Relaxed structures: R-3c Al2O3(0001) on Imm2 SrSi6N8(010)

2 cells of Al2O3(0001) on 1 of SrSi6N8(010), with [1-210] along [001]; the film is strained by +1.2% and −4.4% in the plane and +1.0% along its normal. The learned potential PET-MAD placed the film on the substrate, for up to three pairs of terminations. DFT then relaxed up to 6 Å on each side of the interface, with the rest of the substrate held and the rest of the film rigid, and the same atoms of each slab alone.

The strained slab of R-3c Al2O3(0001) alone (32 Al and 48 O atoms), relaxed in r2SCAN+rVV10:
80
Lattice="4.8067 0 0 0 7.8632 0 0 0 28.8" pbc="T T F"
Al 1.087 2.452 6.564
Al 3.49 6.383 6.564
O 1.962 1.042 6.779
O 4.225 2.491 6.759
O 2.026 3.828 6.754
O 4.365 4.973 6.779
O 1.822 6.423 6.759
O 4.429 7.759 6.754
Al 3.525 1.131 7.673
Al 1.121 5.062 7.673
Al 3.53 3.774 7.924
Al 1.127 7.706 7.924
O 0.23 1.142 8.925
O 0.399 3.841 8.93
O 2.633 5.074 8.924
O 2.802 7.773 8.929
O 2.804 2.38 8.953
O 0.401 6.312 8.954
Al 1.148 2.435 9.824
Al 3.552 6.366 9.824
Al 3.536 1.171 10.267
Al 1.133 5.102 10.267
O 1.878 1.244 11.119
O 4.485 2.464 11.13
O 1.878 3.682 11.142
O 4.282 5.176 11.119
O 2.082 6.395 11.13
O 4.282 7.614 11.142
Al 3.539 3.754 11.99
Al 1.136 7.686 11.99
Al 1.151 2.482 12.451
Al 3.554 6.414 12.451
O 0.407 1.061 13.323
O 2.812 2.555 13.298
O 0.204 3.774 13.31
O 2.811 4.992 13.323
O 0.408 6.487 13.298
O 2.607 7.705 13.31
Al 3.553 1.134 14.169
Al 1.15 5.065 14.169
Al 3.539 3.793 14.631
Al 1.135 7.725 14.631
O 2.082 1.153 15.489
O 4.282 2.372 15.502
O 1.878 3.866 15.478
O 4.485 5.085 15.489
O 1.878 6.303 15.502
O 4.282 7.797 15.478
Al 1.136 2.444 16.349
Al 3.539 6.375 16.349
Al 3.554 1.172 16.81
Al 1.151 5.103 16.81
O 0.408 1.244 17.657
O 2.607 2.463 17.669
O 0.407 3.682 17.682
O 2.812 5.176 17.657
O 0.204 6.395 17.669
O 2.811 7.614 17.682
Al 3.556 3.757 18.532
Al 1.153 7.688 18.532
Al 1.137 2.491 18.977
Al 3.54 6.423 18.977
O 4.288 2.544 19.845
O 1.885 6.475 19.845
O 1.886 1.085 19.869
O 2.054 3.784 19.873
O 4.289 5.017 19.869
O 4.457 7.716 19.873
Al 3.561 1.152 20.873
Al 1.158 5.083 20.873
Al 3.566 3.795 21.122
Al 1.163 7.726 21.122
O 0.258 1.099 22.043
O 2.862 2.433 22.038
O 0.323 3.886 22.018
O 2.661 5.031 22.043
O 0.459 6.364 22.038
O 2.726 7.817 22.018
Al 1.196 2.475 22.26
Al 3.599 6.407 22.26
